Relaxed structures from a DFT study of the etch step (*Si)2(*SiH)SiF + HCl(g) → (*Si)(*SiH)SiClF + *SiH (HCl breaking the Si-Si back bond) on Si(100)-(2×1), with one H on each dimer atom

They can include metastable forms and reference structures, such as a clean host or a free molecule. Learned potentials proposed many of the starting structures, and made any amorphous part.

A slab (ClFH24Si56), relaxed in r2SCAN+rVV10 with the first 32 atoms held:
82
Lattice="10.8715 0 0 0 10.8715 0 0 0 25" pbc="T T F"
H 0.806 0.806 6.005
H 6.239 0.804 6
H 1.912 1.912 6.005
H 7.35 1.914 6
H 3.524 3.524 6.005
H 8.957 3.522 6
H 4.63 4.63 6.005
H 10.068 4.632 6
H 0.804 6.239 6
H 6.242 6.242 6.005
H 7.348 7.348 6.005
H 1.914 7.35 6
H 3.522 8.957 6
H 8.959 8.959 6.005
H 4.632 10.068 6
H 10.066 10.066 6.005
Si 0 0 6.928
Si 5.436 0 6.928
Si 2.718 2.718 6.928
Si 8.154 2.718 6.928
Si 0 5.436 6.928
Si 5.436 5.436 6.928
Si 2.718 8.154 6.928
Si 8.154 8.154 6.928
Si 4.077 1.359 8.287
Si 9.513 1.359 8.287
Si 1.359 4.077 8.287
Si 6.795 4.077 8.287
Si 4.077 6.795 8.287
Si 9.513 6.795 8.287
Si 1.359 9.513 8.287
Si 6.795 9.513 8.287
Si 8.133 0.022 9.643
Si 5.46 2.694 9.643
Si 10.849 2.74 9.643
Si 8.173 5.414 9.643
Si 2.695 5.461 9.643
Si 0.025 8.131 9.643
Si 5.409 8.177 9.643
Si 2.74 10.849 9.644
Si 1.357 1.357 10.921
Si 4.079 4.079 10.915
Si 6.788 6.794 10.919
Si 9.517 9.514 10.918
Si 6.795 1.355 11.082
Si 9.512 4.078 11.077
Si 1.364 6.8 11.085
Si 4.072 9.511 11.084
Si 2.726 2.717 12.23
Si 5.432 5.432 12.242
Si 8.153 8.153 12.225
Si 0.007 10.864 12.243
Si 8.159 2.713 12.477
Si 10.869 5.443 12.473
Si 2.715 8.16 12.498
Si 5.435 10.863 12.481
Si 9.589 1.281 13.722
Si 4.002 1.425 13.72
Si 1.422 4 13.711
Si 6.731 4.146 13.719
Si 4.159 6.733 13.742
Si 9.438 6.875 13.715
Si 6.873 9.431 13.719
Si 1.282 9.588 13.755
Si 0.503 2.215 14.941
Si 4.952 3.2 14.932
Si 3.244 4.896 14.895
Si 7.662 5.933 14.936
Si 8.654 10.367 14.939
Si 2.21 0.521 14.954
Si 5.968 7.639 14.953
Si 10.349 8.66 14.953
H 0.126 2.605 16.331
H 5.296 2.853 16.343
H 8.045 5.554 16.328
H 8.27 10.746 16.331
H 2.594 0.196 16.356
F 2.831 5.261 16.436
H 5.625 8.014 16.352
H 10.681 8.27 16.351
H 2.746 6.995 17.125
Cl 2.732 8.276 17.276

A slab (ClFH24Si56), relaxed in r2SCAN+rVV10 with the first 32 atoms held:
82
Lattice="10.8715 0 0 0 10.8715 0 0 0 25" pbc="T T F"
H 0.806 0.806 6.006
H 6.239 0.804 6
H 1.912 1.912 6.006
H 7.35 1.914 6
H 3.524 3.524 6.006
H 8.957 3.522 6
H 4.63 4.63 6.006
H 10.068 4.632 6
H 0.804 6.239 6
H 6.242 6.242 6.006
H 7.348 7.348 6.006
H 1.914 7.35 6
H 3.522 8.957 6
H 8.959 8.959 6.006
H 4.632 10.068 6
H 10.066 10.066 6.006
Si 0 0 6.928
Si 5.436 0 6.928
Si 2.718 2.718 6.928
Si 8.154 2.718 6.928
Si 0 5.436 6.928
Si 5.436 5.436 6.928
Si 2.718 8.154 6.928
Si 8.154 8.154 6.928
Si 4.077 1.359 8.287
Si 9.513 1.359 8.287
Si 1.359 4.077 8.287
Si 6.795 4.077 8.287
Si 4.077 6.795 8.287
Si 9.513 6.795 8.287
Si 1.359 9.513 8.287
Si 6.795 9.513 8.287
Si 2.729 0.006 9.637
Si 8.127 0.024 9.642
Si 5.448 2.695 9.645
Si 8.198 5.404 9.647
Si 2.692 5.455 9.645
Si 0.023 8.118 9.641
Si 5.417 8.174 9.636
Si 10.854 2.742 9.655
Si 4.056 4.066 10.929
Si 6.81 6.788 10.901
Si 9.51 9.502 10.901
Si 1.366 1.382 10.953
Si 4.08 9.545 11.036
Si 6.786 1.364 11.08
Si 9.539 4.079 11.116
Si 1.358 6.782 11.091
Si 5.442 5.426 12.197
Si 8.16 8.14 12.227
Si 10.858 10.861 12.213
Si 2.725 2.732 12.313
Si 2.708 8.214 12.408
Si 8.137 2.723 12.481
Si 5.433 10.86 12.474
Si 0.036 5.428 12.558
Si 4.194 6.825 13.577
Si 9.531 1.233 13.686
Si 6.698 4.166 13.723
Si 9.426 6.864 13.741
Si 6.858 9.41 13.709
Si 1.265 9.578 13.702
Si 4.004 1.388 13.757
Si 1.41 3.936 13.869
H 3.286 5.864 14.271
Si 0.409 2.103 14.947
Si 5.918 7.646 14.942
Si 10.357 8.655 14.943
Si 8.633 10.335 14.932
Si 2.177 0.463 14.954
Si 5.054 3.087 15.013
Si 7.624 5.948 14.954
Si 3.022 4.18 15.643
H 2.538 0.052 16.34
H 10.847 2.443 16.33
H 5.621 2.569 16.293
H 7.99 5.562 16.348
H 5.501 8.049 16.314
H 10.747 8.291 16.336
H 8.257 10.738 16.319
F 2.556 3.05 16.71
Cl 3.02 5.836 16.888
